Relaxed point defects in KCB4N3 (Cmcm)

Each is one defect in a periodic cell, named by the atoms that it adds and removes. Nearby atoms may have rearranged, and its site needn't be the most stable one. Unless it was free, the lattice is the bulk crystal's, which may come from another functional.

One N vacancy (B32C8K8N23, net moment 1 μB), relaxed in r2SCAN:
71
Lattice="-5.1204 -8.8649 0 0 -17.7299 0 0 0 10.7235" pbc="T T T"
N -3.873 -22.887 2.681
B -3.945 -21.407 2.681
C -2.631 -20.679 2.681
B -2.564 -19.197 2.681
N -3.846 -18.476 2.681
N -1.284 -18.472 2.681
B -3.833 -16.98 2.681
B -1.292 -16.995 2.681
N -2.557 -16.25 2.681
C 0 -16.269 2.681
B -2.549 -14.772 2.681
B 0 -14.791 2.681
N -3.828 -14.022 2.681
N -1.248 -14.022 2.681
B -3.818 -12.549 2.681
B -1.175 -12.543 2.681
C -2.489 -11.814 2.681
B -2.557 -10.332 2.681
B 0 -10.336 2.681
N -3.837 -9.607 2.681
N -1.275 -9.611 2.681
B -3.828 -8.13 2.681
B -1.288 -8.115 2.681
N -2.564 -7.385 2.681
C 0 -7.379 2.681
B -2.571 -5.907 2.681
B 0 -5.89 2.681
N -1.293 -5.157 2.681
B -1.302 -3.684 2.681
N 0 -2.958 2.681
B 0 -1.489 2.681
K -2.649 -22.103 5.369
K 0 -17.71 5.374
K -2.471 -13.238 5.369
K 0 -8.908 5.366
B -3.85 -22.863 8.043
N -3.84 -21.385 8.043
B -2.559 -20.635 8.043
N -2.56 -19.164 8.043
B -3.83 -18.429 8.043
B -1.29 -18.43 8.043
N -3.84 -16.953 8.043
N -1.28 -16.953 8.043
B -2.561 -16.216 8.043
B 0 -16.202 8.043
C -2.56 -14.732 8.043
N 0 -14.732 8.043
B -3.851 -13.997 8.043
B -1.27 -13.998 8.043
N -3.84 -12.52 8.043
N -1.28 -12.52 8.043
B -2.561 -11.77 8.043
B 0 -11.783 8.043
N -2.56 -10.299 8.043
C 0 -10.3 8.043
B -3.83 -9.565 8.043
B -1.29 -9.564 8.043
N -3.841 -8.088 8.043
N -1.28 -8.088 8.043
B -2.56 -7.351 8.043
B 0 -7.336 8.043
C -2.561 -5.867 8.043
N 0 -5.866 8.043
B -1.269 -5.132 8.043
N -1.281 -3.655 8.043
B 0 -2.92 8.043
C 0 -1.435 8.043
K -2.649 -22.103 10.717
K 0 -17.71 10.711
K -2.471 -13.238 10.717
K 0 -8.908 10.719
